Relaxed surfaces of HgAs2 (P-3m1)

Miller indices refer to the conventional cell with roughly a = 3.6 Å, c = 7.9 Å. A slab's termination, or an adsorbate's site, needn't be the most stable one. Unless it was free, the lattice is the bulk crystal's, which may come from another functional.

A (0001) slab (4 As and 2 Hg atoms), relaxed in r2SCAN+rVV10 with the first 3 atoms held:
6
Lattice="3.551 0 0 -1.7755 3.0753 0 0 0 25.9054" pbc="T T F"
As 0 2.05 10.073
As 1.776 1.025 11.451
Hg 0 0 14.454
Hg 0 0 7.218
As 0 2.05 17.474
As 1.776 1.025 18.849

A (0001) slab (8 As and 4 Hg atoms), relaxed in r2SCAN+rVV10:
12
Lattice="3.551 0 0 0 6.1506 0 0 0 28.9088" pbc="T T F"
Hg 0 6.13 7.189
As 0 2.084 10.038
As 1.776 5.094 10.081
As 1.776 1.033 11.392
As 0 4.095 11.479
Hg 0 0.037 14.435
Hg 1.776 3.038 14.474
As 1.776 5.131 17.429
As 0 2.043 17.516
As 0 4.132 18.828
As 1.776 0.991 18.87
Hg 1.776 3.096 21.72

A (0001) slab (6 As and 3 Hg atoms), relaxed in r2SCAN+rVV10 with the first 3 atoms held:
9
Lattice="3.551 0 0 -1.7755 3.0753 0 0 0 33.2898" pbc="T T F"
Hg 0 0 14.454
As 0 2.05 17.458
As 1.776 1.025 18.835
Hg 0 0 7.218
As 0 2.05 10.073
As 1.776 1.025 11.451
Hg 0 0 21.839
As 0 2.05 24.858
As 1.776 1.025 26.233

A (10-13) slab (32 As and 16 Hg atoms), relaxed in r2SCAN+rVV10 with the first 22 atoms held:
48
Lattice="7.1021 0 0 1.7755 11.8172 0 0 0 29.5137" pbc="T T F"
As 3.551 1.137 11.771
As 7.102 1.137 11.771
As 1.776 10.493 11.977
As 5.327 10.493 11.977
Hg 3.551 4.614 12.835
Hg 7.102 4.614 12.835
As 3.551 10.553 13.693
As 7.102 10.553 13.693
As 3.551 8.092 13.899
As 7.102 8.092 13.899
Hg 1.776 2.213 14.757
Hg 5.327 2.213 14.757
As 1.776 8.152 15.615
As 5.327 8.152 15.615
As 1.776 5.691 15.82
As 5.327 5.691 15.82
Hg 1.776 11.63 16.679
Hg 5.327 11.63 16.679
As 3.551 5.751 17.537
As 7.102 5.751 17.537
As 3.551 3.29 17.742
As 7.102 3.29 17.742
As 4.152 5.644 7.189
As 6.508 5.637 7.184
As 3.62 3.382 8.044
As 7.033 3.373 8.038
Hg 1.795 9.8 8.884
Hg 6.818 7.737 9.026
Hg 3.888 7.755 9.028
As 1.772 3.691 9.682
As 5.33 3.468 9.786
As 1.774 1.191 10.035
As 5.328 1.02 10.062
Hg 1.794 6.835 11.184
Hg 5.338 6.615 11.444
Hg 3.54 9.629 18.07
Hg 7.084 9.409 18.33
As 5.328 3.236 19.479
As 1.774 3.407 19.452
As 1.773 0.959 19.728
As 5.33 0.736 19.832
Hg 2.06 8.508 20.488
Hg 4.99 8.489 20.485
Hg 7.083 6.444 20.629
As 3.482 1.045 21.469
As 7.171 1.054 21.475
As 2.37 10.608 22.33
As 4.726 10.6 22.325

A (10-13) slab (44 As and 22 Hg atoms), relaxed in r2SCAN+rVV10 with the first 20 atoms held:
66
Lattice="7.1021 0 0 1.7755 11.8172 0 0 0 35.2788" pbc="T T F"
Hg 1.776 2.213 14.757
Hg 5.327 2.213 14.757
As 1.776 8.152 15.615
As 5.327 8.152 15.615
As 1.776 5.691 15.82
As 5.327 5.691 15.82
Hg 1.776 11.63 16.679
Hg 5.327 11.63 16.679
As 3.551 5.751 17.537
As 7.102 5.751 17.537
As 3.551 3.29 17.742
As 7.102 3.29 17.742
Hg 3.551 9.229 18.6
Hg 7.102 9.229 18.6
As 1.776 3.35 19.458
As 5.327 3.35 19.458
As 1.776 0.889 19.664
As 5.327 0.889 19.664
Hg 1.776 6.828 20.522
Hg 5.327 6.828 20.522
As 4.153 5.706 7.232
As 6.514 5.702 7.228
As 3.622 3.39 7.923
As 7.038 3.387 7.922
Hg 1.783 9.504 8.984
Hg 3.892 7.484 9.388
Hg 6.799 7.463 9.389
As 1.779 3.66 9.57
As 5.33 3.407 9.667
As 5.335 0.962 9.943
As 1.774 1.167 9.903
Hg 1.796 6.624 11.429
As 3.548 1.134 11.634
As 7.11 1.172 11.642
Hg 5.335 6.14 11.757
As 5.301 10.481 11.913
As 1.805 10.533 11.989
Hg 3.387 4.253 13.036
Hg 7.297 4.275 13.037
As 7.073 10.614 13.649
As 3.584 10.591 13.693
As 3.553 8.121 13.897
As 7.1 8.14 13.891
As 3.553 0.901 21.388
As 7.1 0.92 21.382
As 5.356 10.244 21.63
As 1.742 10.267 21.586
Hg 3.356 4.767 22.242
Hg 7.266 4.788 22.243
As 3.522 10.325 23.29
As 7.128 10.377 23.365
Hg 5.319 2.902 23.522
As 3.543 7.87 23.636
As 7.106 7.908 23.645
Hg 1.755 2.418 23.85
As 5.318 8.08 25.336
As 1.777 7.875 25.376
As 5.323 5.634 25.611
As 1.772 5.382 25.709
Hg 3.854 1.578 25.89
Hg 6.761 1.558 25.891
Hg 3.544 11.354 26.295
As 3.615 5.655 27.356
As 7.031 5.651 27.356
As 6.5 3.335 28.047
As 4.14 3.339 28.05
